Relaxed crystal structures

CuTe (Pmmn), relaxed in r2SCAN+D4:
{"group": "Pmmn", "origin": 1, "cell": {"a": 3.241, "b": 3.976, "c": 7.089}, "sites": [["Cu", "2b", 0, 0.5, 0.465], ["Te", "2a", 0, 0, 0.2317]]}

AgTe (P-3m1), relaxed in r2SCAN+D4:
{"group": "P-3m1", "cell": {"a": 4.211, "c": 7.192}, "sites": [["Ag", "2d", "1/3", "2/3", 0.8928], ["Te", "2d", "1/3", "2/3", 0.2922]]}

AgTe (Pmmn), relaxed in r2SCAN+D4:
{"group": "Pmmn", "origin": 1, "cell": {"a": 3.12, "b": 4.507, "c": 7.354}, "sites": [["Ag", "2b", 0, 0.5, 0.4309], ["Te", "2a", 0, 0, 0.2047]]}

CuTe (R-3m), relaxed in r2SCAN+D4:
{"group": "R-3m", "cell": {"a": 4.024, "c": 40.113}, "sites": [["Cu", "6c", 0, 0, 0.3148], ["Cu", "6c", 0, 0, 0.442], ["Te", "6c", 0, 0, 0.3792], ["Te", "6c", 0, 0, 0.1327]]}

CuTe (P3m1), relaxed in r2SCAN+D4:
{"group": "P3m1", "cell": {"a": 4.017, "c": 10.044}, "sites": [["Te", "1a", 0, 0, 0], ["Cu", "1b", "1/3", "2/3", 0.1111], ["Cu", "1a", 0, 0, 0.254], ["Te", "1b", "1/3", "2/3", 0.3675], ["Cu", "1b", "1/3", "2/3", 0.6185], ["Te", "1c", "2/3", "1/3", 0.7101]]}

TeI (P-3m1), relaxed in r2SCAN+D4:
{"group": "P-3m1", "cell": {"a": 4.266, "c": 9.979}, "sites": [["Te", "2d", "1/3", "2/3", 0.0873], ["I", "2c", 0, 0, 0.3048]]}

IrTe (P-3m1), relaxed in r2SCAN+D4:
{"group": "P-3m1", "cell": {"a": 3.694, "c": 7.983}, "sites": [["Ir", "2d", "1/3", "2/3", 0.8927], ["Te", "2d", "1/3", "2/3", 0.2867]]}

PtTe (P-3m1), relaxed in r2SCAN+D4:
{"group": "P-3m1", "cell": {"a": 3.934, "c": 7.531}, "sites": [["Pt", "2d", "1/3", "2/3", 0.8896], ["Te", "2d", "1/3", "2/3", 0.2775]]}

CuTe (P3m1), relaxed in r2SCAN+D4:
{"group": "P3m1", "cell": {"a": 4.1, "c": 22.834}, "sites": [["Te", "1a", 0, 0, 0], ["Cu", "1b", "1/3", "2/3", 0.0472], ["Cu", "1a", 0, 0, 0.1114], ["Te", "1b", "1/3", "2/3", 0.1596], ["Cu", "1b", "1/3", "2/3", 0.2702], ["Te", "1c", "2/3", "1/3", 0.3035], ["Te", "1c", "2/3", "1/3", 0.4263], ["Cu", "1a", 0, 0, 0.4593], ["Te", "1a", 0, 0, 0.5702], ["Cu", "1b", "1/3", "2/3", 0.6157], ["Cu", "1a", 0, 0, 0.6829], ["Te", "1b", "1/3", "2/3", 0.7286], ["Cu", "1b", "1/3", "2/3", 0.8393], ["Te", "1c", "2/3", "1/3", 0.876]]}

CuTe (R-3m), relaxed in r2SCAN+D4:
{"group": "R-3m", "cell": {"a": 4.091, "c": 79.951}, "sites": [["Te", "6c", 0, 0, 0.0176], ["Cu", "6c", 0, 0, 0.3603], ["Te", "6c", 0, 0, 0.392], ["Cu", "6c", 0, 0, 0.2616], ["Cu", "6c", 0, 0, 0.4242], ["Te", "6c", 0, 0, 0.2294], ["Cu", "6c", 0, 0, 0.1975], ["Te", "6c", 0, 0, 0.1469]]}

LiTe (Pmmn), relaxed in r2SCAN+D4:
{"group": "Pmmn", "origin": 1, "cell": {"a": 3.062, "b": 5.072, "c": 6.731}, "sites": [["Li", "2b", 0, 0.5, 0.399], ["Te", "2a", 0, 0, 0.2386]]}

AgTe (P-421m), relaxed in r2SCAN+D4:
{"group": "P-42_1m", "cell": {"a": 4.443, "c": 15.91}, "sites": [["Ag", "2a", 0, 0, 0], ["Te", "2c", 0, 0.5, 0.117], ["Ag", "4d", 0, 0, 0.234], ["Te", "4e", 0.2496, 0.7496, 0.3857]]}
